Relaxed structures: Fm-3m ScSe(100) on P63/mmc ZrNi3(0001)

5 cells of ScSe(100) on 3 of ZrNi3(0001), with [001] along [11-20]; the film is strained by +0.0% and −3.8% in the plane and +0.7% along its normal. The learned potential PET-MAD placed the film on the substrate, for up to three pairs of terminations. DFT then relaxed up to 6 Å on each side of the interface, with the rest of the substrate held and the rest of the film rigid, and the same atoms of each slab alone.

The interface (54 Ni, 25 Sc, 25 Se and 18 Zr atoms), relaxed in r2SCAN+rVV10:
122
Lattice="5.2483 0 0 -2.6241 13.6354 0 0 0 38.4" pbc="T T F"
Ni 1.296 0.746 7.146
Ni 3.952 0.751 7.145
Zr 0.002 3.032 7.098
Ni 2.624 3.05 7.147
Ni 1.328 5.296 7.145
Ni 3.92 5.291 7.146
Ni 0 7.596 7.147
Zr 2.626 7.577 7.098
Ni -1.296 9.841 7.145
Ni 1.296 9.836 7.146
Zr 0.002 12.122 7.098
Ni 2.624 12.141 7.147
Ni 0.001 1.429 9.203
Zr 2.624 1.516 9.222
Ni 1.388 3.833 9.204
Ni 3.86 3.832 9.204
Ni 2.625 5.974 9.203
Zr 0 6.061 9.222
Ni -1.236 8.378 9.204
Ni 1.236 8.377 9.204
Ni 0.001 10.519 9.203
Zr 2.624 10.606 9.222
Ni -1.388 12.922 9.204
Ni 1.388 12.923 9.204
Ni 1.217 0.703 11.342
Ni 4.031 0.704 11.342
Zr 0 3.03 11.329
Ni 2.624 3.141 11.343
Ni 1.407 5.249 11.342
Ni 3.841 5.248 11.342
Zr 2.624 7.575 11.329
Ni 0 7.686 11.343
Ni -1.217 9.794 11.342
Ni 1.217 9.793 11.342
Zr 0 12.12 11.329
Ni 2.624 12.231 11.343
Ni 0.008 10.485 13.445
Zr 2.627 10.604 13.432
Ni -0.009 1.433 13.478
Zr 2.621 1.524 13.465
Ni 1.388 3.835 13.492
Ni 3.835 3.837 13.485
Ni 2.616 5.949 13.481
Zr -0.005 6.051 13.457
Ni -1.226 8.37 13.458
Ni 1.231 8.37 13.457
Ni -1.412 12.948 13.457
Ni 1.408 12.948 13.456
Ni -1.208 9.8 15.528
Zr 0.018 12.132 15.503
Ni 1.199 0.725 15.585
Ni 4.017 0.706 15.646
Zr -0.043 3.04 15.624
Ni 2.585 3.13 15.64
Ni 1.381 5.249 15.636
Ni 3.825 5.252 15.621
Zr 2.62 7.562 15.592
Ni 0.014 7.68 15.577
Ni 1.256 9.779 15.561
Ni 2.617 12.223 15.57
Zr -0.046 6.128 17.637
Ni -1.247 8.394 17.623
Ni 0.08 10.556 17.553
Zr 2.734 10.604 17.628
Ni -1.385 12.895 17.589
Zr 2.537 1.471 17.661
Ni -0.083 1.467 17.809
Ni 1.282 3.842 17.758
Ni 3.845 3.804 17.756
Ni 2.579 6.026 17.803
Ni 1.312 8.396 17.802
Ni 1.307 12.831 17.796
Sc 0.478 10.678 19.944
Se 3.565 5.163 20.016
Sc 3.231 7.884 19.988
Sc -1.935 13.264 19.987
Se 1.046 2.378 20.06
Se 0.628 7.817 20.139
Se 0.712 13.407 20.204
Sc 3.703 2.509 20.348
Sc 0.952 5.048 20.372
Se 3.141 10.581 20.414
Sc 3.46 5.155 22.845
Sc 0.871 2.444 22.871
Sc 0.739 7.865 22.917
Se 3.363 7.875 22.903
Se 0.69 10.604 22.912
Se -1.857 13.341 22.899
Se 3.486 2.432 23.005
Se 0.832 5.157 23.009
Sc -1.932 10.605 23.046
Sc 0.77 13.346 22.958
Se 0.769 2.43 25.696
Sc 3.393 2.43 25.696
Sc 0.769 5.157 25.696
Se 3.393 5.157 25.696
Se 0.769 7.884 25.696
Sc 3.393 7.884 25.696
Se -1.855 10.611 25.696
Sc 0.769 10.611 25.696
Sc -1.855 13.339 25.696
Se 0.769 13.339 25.696
Se 3.388 2.418 28.348
Se 0.764 5.145 28.348
Se 3.388 7.872 28.348
Se 0.764 10.599 28.348
Se -1.86 13.326 28.348
Sc 0.766 2.417 28.538
Sc 3.39 5.144 28.538
Sc 0.766 7.872 28.538
Sc -1.859 10.599 28.538
Sc 0.766 13.326 28.538
Sc 3.386 2.424 30.923
Sc 0.762 5.151 30.923
Sc 3.386 7.878 30.923
Sc 0.762 10.605 30.923
Sc -1.862 13.332 30.923
Se 0.762 2.422 31.338
Se 3.386 5.149 31.338
Se 0.762 7.876 31.338
Se -1.863 10.603 31.338
Se 0.762 13.331 31.338

The strained slab of Fm-3m ScSe(100) alone (25 Sc and 25 Se atoms), relaxed in r2SCAN+rVV10:
50
Lattice="5.2483 0 0 -2.6241 13.6354 0 0 0 25.6" pbc="T T F"
Se 0.744 2.422 7.021
Se 3.368 5.15 7.021
Se 0.744 7.877 7.021
Se -1.881 10.604 7.02
Se 0.744 13.331 7.021
Sc 3.368 2.423 7.527
Sc 0.744 5.149 7.527
Sc 3.368 7.878 7.527
Sc 0.744 10.604 7.527
Sc -1.881 13.33 7.527
Sc 0.745 2.424 9.817
Sc 3.369 5.149 9.816
Sc 0.745 7.877 9.816
Sc -1.879 10.604 9.816
Sc 0.745 13.331 9.816
Se 3.369 2.422 10.138
Se 0.745 5.151 10.137
Se 3.369 7.877 10.137
Se 0.745 10.604 10.137
Se -1.879 13.332 10.137
Se 0.747 2.429 12.809
Sc 3.371 2.429 12.809
Sc 0.747 5.156 12.809
Se 3.371 5.156 12.809
Se 0.747 7.883 12.809
Sc 3.371 7.883 12.809
Se -1.877 10.61 12.809
Sc 0.747 10.61 12.809
Sc -1.877 13.337 12.809
Se 0.747 13.337 12.809
Se 3.366 2.416 15.461
Se 0.742 5.144 15.461
Se 3.366 7.871 15.461
Se 0.742 10.598 15.461
Se -1.883 13.325 15.461
Sc 0.743 2.416 15.652
Sc 3.367 5.143 15.652
Sc 0.743 7.87 15.652
Sc -1.881 10.597 15.652
Sc 0.743 13.324 15.652
Sc 3.364 2.422 18.036
Sc 0.74 5.149 18.036
Sc 3.364 7.876 18.036
Sc 0.74 10.604 18.036
Sc -1.884 13.331 18.036
Se 0.739 2.421 18.451
Se 3.363 5.148 18.451
Se 0.739 7.875 18.451
Se -1.885 10.602 18.451
Se 0.739 13.329 18.451
